Relaxed structures from a DFT study of an ordered monolayer of the phosphonic acid C12H27O3P (R-PO(OH)2 → RPO3* + H2, R = dodecyl) on bare TiN(100)

They can include metastable forms, forms that only their symmetry keeps from distorting, and reference structures, such as a clean host or a free molecule. Many lattices were held, and may come from another functional. Learned potentials proposed many of the starting structures, and made any amorphous part.

A slab (24 C, 50 H, 20 N, 6 O, 2 P and 20 Ti atoms), relaxed in rev-vdW-DF2 with the first 20 atoms held:
122
Lattice="0 10.77 0 -4.1423 -0.8285 0 0 0 42" pbc="T T F"
Ti -2.071 -0.414 1
N 0 0 1
N -2.485 1.657 1
Ti -0.414 2.071 1
Ti -2.9 3.728 1
N -0.828 4.142 1
N -3.314 5.799 1
Ti -1.243 6.213 1
Ti -3.728 7.87 1
N -1.657 8.285 1
N -2.071 -0.414 3.112
Ti 0 0 3.112
Ti -2.485 1.657 3.112
N -0.414 2.071 3.112
N -2.9 3.728 3.112
Ti -0.828 4.142 3.112
Ti -3.314 5.799 3.112
N -1.243 6.214 3.112
N -3.728 7.87 3.112
Ti -1.657 8.285 3.112
Ti -2.076 -0.41 5.246
Ti -0.407 2.041 5.214
Ti -2.893 3.725 5.178
N -0.823 4.142 5.221
Ti -1.248 6.241 5.208
Ti -3.728 7.871 5.24
N -2.483 1.651 5.279
N -3.314 5.805 5.274
N -1.659 8.29 5.279
N -0.003 10.765 5.284
N -2.891 3.722 7.153
N -2.103 -0.374 7.301
N -0.407 2.063 7.308
Ti -0.8 4.147 7.299
N -1.244 6.222 7.289
N -3.707 7.831 7.297
Ti -0.008 0.028 7.536
Ti -2.501 1.709 7.53
Ti -3.307 5.756 7.52
Ti -1.659 8.249 7.513
O -0.902 4.137 9.239
O -3.179 5.085 9.326
O -1.558 8.476 9.348
O -2.624 2.383 9.394
O -0.162 10.564 9.379
P -2.3 3.868 9.828
P -0.763 9.425 10.352
H -2.586 0.162 10.772
O -3.889 7.86 11.143
C -1.94 10.294 11.397
H -0.982 5.806 11.527
C -2.244 4.023 11.608
H -2.706 6.14 11.6
H -2.57 9.501 11.832
H -0.626 1.135 12.028
H -1.486 3.303 11.966
H -3.22 3.707 12.02
C -1.924 5.477 12.003
C -1.238 0.337 12.49
H -2.954 1.581 12.924
H -0.535 10.453 13.037
C -2.231 0.952 13.477
C -1.845 5.66 13.519
H -2.659 7.649 13.488
H -0.891 7.614 13.491
H -2.827 0.145 13.939
H -0.973 5.113 13.932
C -1.786 7.133 13.932
H -2.74 5.2 13.986
H -0.914 2.55 14.108
C -1.563 1.783 14.57
H -3.232 3.11 14.914
H -0.885 1.133 15.158
C -1.804 7.31 15.45
H -2.931 9.147 15.435
C -2.554 2.468 15.51
H -1.181 9.391 15.55
H -2.622 6.69 15.871
H -0.867 6.91 15.887
C -2.011 8.752 15.911
H -3.199 1.707 15.984
H -1.235 4.07 16.114
C -1.887 3.316 16.591
H -3.557 4.649 16.906
H -1.215 2.674 17.195
H -3.491 -0.207 17.38
C -2.149 8.874 17.429
C -2.88 4.018 17.515
H -1.797 0.24 17.633
H -2.902 8.138 17.775
C -2.566 -0.507 17.912
H -1.196 8.582 17.914
H -3.525 3.265 18
H -1.599 5.661 18.096
C -2.216 4.884 18.584
H -3.92 6.163 18.949
H -1.51 4.263 19.169
H -0.154 1.953 19.334
C -2.822 -0.454 19.419
C -3.211 5.547 19.536
H -2.66 1.694 19.691
H -3.535 9.511 19.686
C -3.381 0.882 19.91
H -3.825 4.766 20.02
H -1.884 10.084 19.962
H -1.963 7.212 20.124
C -2.557 6.416 20.609
H -0.147 8.473 20.995
H -1.834 5.805 21.184
H -1.137 3.23 21.333
C -3.715 0.882 21.403
H -0.261 0.87 21.616
C -3.561 7.046 21.573
H -3.664 3.044 21.71
C -0.201 3.02 21.879
H -2.796 0.675 21.983
H -0.007 7.073 22.055
H -2.363 8.761 22.202
C -2.923 7.924 22.649
H -0.441 2.99 22.954
H -2.218 7.345 23.268
H -3.686 8.352 23.319

A slab (24 C, 50 H, 20 N, 6 O, 2 P and 20 Ti atoms), relaxed in rev-vdW-DF2 with the first 20 atoms held:
122
Lattice="5.7992 3.3138 0 -3.3138 5.7992 0 0 0 42" pbc="T T F"
N 0 0 1
Ti -0.414 2.071 1
N 1.657 2.485 1
Ti 3.728 2.9 1
N -0.828 4.142 1
Ti 1.243 4.556 1
N 3.314 4.971 1
Ti -1.243 6.213 1
N 0.828 6.628 1
Ti 2.9 7.042 1
Ti 0 0 3.112
N -0.414 2.071 3.112
Ti 1.657 2.485 3.112
N 3.728 2.9 3.112
Ti -0.828 4.142 3.112
N 1.243 4.557 3.112
Ti 3.314 4.971 3.112
N -1.243 6.213 3.112
Ti 0.828 6.628 3.112
N 2.9 7.042 3.112
Ti -0.419 2.057 5.205
Ti 3.73 2.901 5.238
N -0.828 4.152 5.249
Ti 1.265 4.555 5.227
Ti -1.246 6.231 5.208
Ti 2.883 7.047 5.218
N 1.658 2.49 5.28
N 3.314 4.971 5.279
N 0.825 6.628 5.273
N 2.486 9.108 5.271
N -0.413 2.064 7.161
N 3.699 2.907 7.318
N 1.278 4.56 7.304
N -1.256 6.221 7.314
N 2.908 7.038 7.268
Ti -0.837 4.22 7.357
Ti 1.597 2.468 7.5
Ti 3.383 4.977 7.521
Ti 0.833 6.611 7.502
Ti 2.487 9.059 7.579
O 0.923 2.32 9.34
O -0.777 4.141 9.294
O 4.066 5.141 9.348
O 0.938 6.692 9.36
O 2.343 8.753 9.42
P -0.528 2.72 9.854
P 1.716 7.639 10.382
H 2.77 2.159 11.033
H 3.67 3.663 11.24
O 2.726 6.936 11.212
C 3.718 2.576 11.413
C -0.413 2.614 11.631
H 0.206 1.717 11.814
H 1.181 4.095 11.836
H 4.371 5.754 12.012
H -0.447 4.712 12.172
C 0.216 3.839 12.31
C 0.616 8.025 12.898
H 2.59 8.902 12.873
H 0.85 6.951 12.979
H 2.981 2.386 13.441
C 5.043 3.039 13.565
H 4.689 4.074 13.734
C 0.434 3.529 13.796
H 0.887 2.523 13.872
H 2.204 4.767 13.89
H -0.546 3.452 14.307
C 1.338 4.517 14.535
H 0.806 5.469 14.71
H 2.675 7.256 14.681
H -1.706 6.044 14.839
C 2.235 8.251 14.882
C -2.523 5.831 15.56
H 1.387 8.081 15.575
H 2.332 2.973 15.669
H 0.332 1.013 15.795
C 1.851 3.952 15.861
H 3.673 5.114 15.878
H 0.995 3.74 16.532
H -1.423 4.279 16.591
C 2.85 4.861 16.577
C -1.922 5.236 16.833
H 2.363 5.822 16.831
H -0.117 6.43 16.82
H -2.738 4.982 17.539
C -0.928 6.168 17.528
H 3.932 3.279 17.578
H 1.881 1.323 17.775
C 3.441 4.236 17.84
H -0.542 2.099 17.854
H 2.621 3.973 18.538
H 0.201 4.628 18.55
C 4.444 5.14 18.556
C -0.317 5.574 18.798
H 3.95 6.092 18.83
H 1.47 6.792 18.8
H 5.562 3.562 19.523
H -1.13 5.298 19.499
C 0.658 6.517 19.503
H 0.14 7.465 19.747
C 5.05 4.502 19.806
H 1.041 2.404 19.855
C 0.233 2.095 20.548
H 4.234 4.205 20.495
H 1.782 4.979 20.534
H 3.069 7.133 20.732
H -0.281 3.028 20.849
C 1.274 5.933 20.775
H 0.468 5.674 21.49
H -1.94 6.311 21.479
C 2.267 6.878 21.452
H 1.76 7.831 21.687
C 0.855 1.439 21.783
H 2.651 2.675 21.853
H 0.048 1.124 22.473
C 1.83 2.358 22.518
H 3.42 5.359 22.517
C 2.888 6.303 22.724
H 1.324 3.271 22.874
H 3.61 7.004 23.174
H 2.282 1.859 23.391
H 2.114 6.087 23.479

A slab (24 C, 50 H, 20 N, 6 O, 2 P and 20 Ti atoms), relaxed in rev-vdW-DF2 with the first 20 atoms held:
122
Lattice="0 10.77 0 -4.1423 -0.8285 0 0 0 42" pbc="T T F"
Ti -2.071 -0.414 1
N 0 0 1
N -2.485 1.657 1
Ti -0.414 2.071 1
Ti -2.9 3.728 1
N -0.828 4.142 1
N -3.314 5.799 1
Ti -1.243 6.213 1
Ti -3.728 7.87 1
N -1.657 8.285 1
N -2.071 -0.414 3.112
Ti 0 0 3.112
Ti -2.485 1.657 3.112
N -0.414 2.071 3.112
N -2.9 3.728 3.112
Ti -0.828 4.142 3.112
Ti -3.314 5.799 3.112
N -1.243 6.214 3.112
N -3.728 7.87 3.112
Ti -1.657 8.285 3.112
Ti -0.416 2.079 5.217
Ti -2.898 3.716 5.214
N -3.311 5.804 5.246
Ti -1.247 6.26 5.231
Ti -3.726 7.873 5.235
N -1.653 8.286 5.219
Ti -2.059 10.31 5.236
N -2.485 1.648 5.273
N -0.83 4.149 5.271
N -4.139 9.939 5.253
N -1.252 6.255 7.236
N -2.065 10.311 7.244
N -0.421 2.108 7.275
N -2.891 3.689 7.271
Ti -3.299 5.834 7.344
N -3.721 7.873 7.43
Ti -4.121 9.916 7.36
Ti -2.503 1.672 7.458
Ti -0.836 4.121 7.454
Ti -1.683 8.28 8.078
O -3.324 5.514 9.249
O -0.133 0.263 9.277
O -2.397 1.298 9.378
O -0.869 4.504 9.382
O -1.472 7.109 9.705
O -1.94 9.426 9.72
P -1.517 0.127 9.932
P -0.501 5.926 9.918
H -0.172 2.153 11.629
H -3.227 6.862 11.623
C -1.374 0.342 11.713
C -0.206 5.832 11.689
H -3.508 4.299 11.83
H -1.878 2.435 11.963
H -0.586 10.396 12.013
H -0.771 7.872 12.102
H -2.315 -0.018 12.166
C -1.036 1.757 12.194
H -1.09 5.393 12.183
C -4.024 6.401 12.238
H -2.608 8.31 13.622
C -0.741 1.755 13.697
C -3.609 6.392 13.708
H -3.755 2.775 13.754
H -2.692 5.781 13.836
H -4.019 0.263 13.895
H -1.332 3.794 14.123
H -1.598 1.297 14.234
H -0.149 9.218 14.164
C -0.458 3.133 14.293
H -0.248 6.723 14.314
C -3.36 7.797 14.255
H -1.989 9.777 15.648
C -2.897 7.809 15.711
C -0.14 3.087 15.788
H -3.205 4.134 15.848
H -1.948 7.242 15.8
H -3.396 1.615 15.953
H -0.779 5.102 16.247
H -3.662 9.765 16.226
H -0.976 2.594 16.325
H -3.634 7.263 16.331
C -2.703 9.213 16.282
C -4.027 3.636 16.399
H -1.366 0.434 17.727
C -2.205 9.205 17.727
H -1.231 8.679 17.776
C -3.681 3.597 17.887
H -2.637 5.492 17.923
H -2.778 2.973 18.037
C -2.059 -0.174 18.342
H -3.036 0.346 18.306
H -0.208 6.431 18.346
H -2.902 8.606 18.346
H -0.354 3.919 18.441
C -3.443 4.982 18.488
C -1.559 -0.213 19.786
H -0.77 1.804 19.841
H -0.571 10.056 19.817
C -3.076 4.951 19.971
H -2.067 6.867 20.01
H -2.158 4.347 20.108
C -1.448 1.163 20.44
H -2.437 1.661 20.417
H -3.781 6.943 20.44
H -2.24 9.922 20.387
H -3.873 4.426 20.534
C -2.861 6.339 20.575
H -4.092 -0.21 21.898
C -0.942 1.107 21.883
H -0.169 3.145 21.977
C -2.489 6.311 22.058
H -1.498 8.254 22.124
H -1.563 5.72 22.188
H -1.612 0.455 22.476
C -0.848 2.483 22.541
H -1.835 2.974 22.575
H -3.275 5.772 22.62
H -3.219 8.303 22.568
C -2.295 7.706 22.653
H -0.469 2.416 23.572
H -2.022 7.661 23.719

A slab (12 C, 25 H, 12 N, 3 O, 1 P and 12 Ti atoms), relaxed in rev-vdW-DF2 with the first 12 atoms held:
65
Lattice="-3.3138 5.7992 0 -4.1423 -0.8285 0 0 0 42" pbc="T T F"
Ti -2.071 -0.414 1
N 0 0 1
Ti -4.557 1.243 1
N -2.485 1.657 1
N -4.971 3.314 1
Ti -2.9 3.728 1
N -2.071 -0.414 3.112
Ti 0 0 3.112
N -4.557 1.243 3.112
Ti -2.485 1.657 3.112
Ti -4.971 3.314 3.112
N -2.9 3.728 3.112
Ti -2.077 -0.389 5.239
Ti -4.552 1.219 5.238
N -4.968 3.315 5.232
Ti -2.895 3.725 5.201
N 0 -0.001 5.289
N -2.485 1.656 5.29
N -2.894 3.722 7.182
N -2.081 -0.385 7.339
N -4.553 1.215 7.349
Ti -4.953 3.314 7.317
Ti -2.501 1.685 7.527
Ti -3.319 5.774 7.507
O -5.074 3.303 9.274
O -2.654 2.365 9.418
O -3.209 5.089 9.361
P -2.344 3.852 9.823
H -5.284 4.982 11.456
C -2.31 3.989 11.621
H -3.692 -0.551 11.677
H -5.667 2.469 11.979
H -3.271 3.633 12.03
C -6.166 4.618 12.018
H -1.512 0.863 13.219
H -3.242 1.106 13.477
C -5.938 4.835 13.513
C -2.372 0.512 13.823
H -5.078 4.228 13.861
H -6.816 4.477 14.087
H -5.223 1.855 14.927
C -2.107 0.816 15.297
H -2.809 2.862 15.25
H -1.213 0.255 15.635
C -1.903 2.307 15.567
H -2.95 0.443 15.911
H -4.746 3.688 16.651
C -1.595 2.63 17.028
H -6.473 3.837 16.993
H -4.822 1.259 17.338
C -5.555 3.295 17.297
H -2.409 2.239 17.67
H -4.254 5.506 18.399
H -2.669 -0.154 18.735
C -5.239 3.612 18.758
C -5.064 5.104 19.038
H -4.316 3.076 19.057
H -6.044 3.21 19.403
H -4.591 0.698 20.151
H -2.178 1.668 20.527
C -4.753 5.414 20.502
C -1.26 1.109 20.77
H -3.837 4.869 20.8
H -5.564 5.015 21.139
H -1.014 1.311 21.825
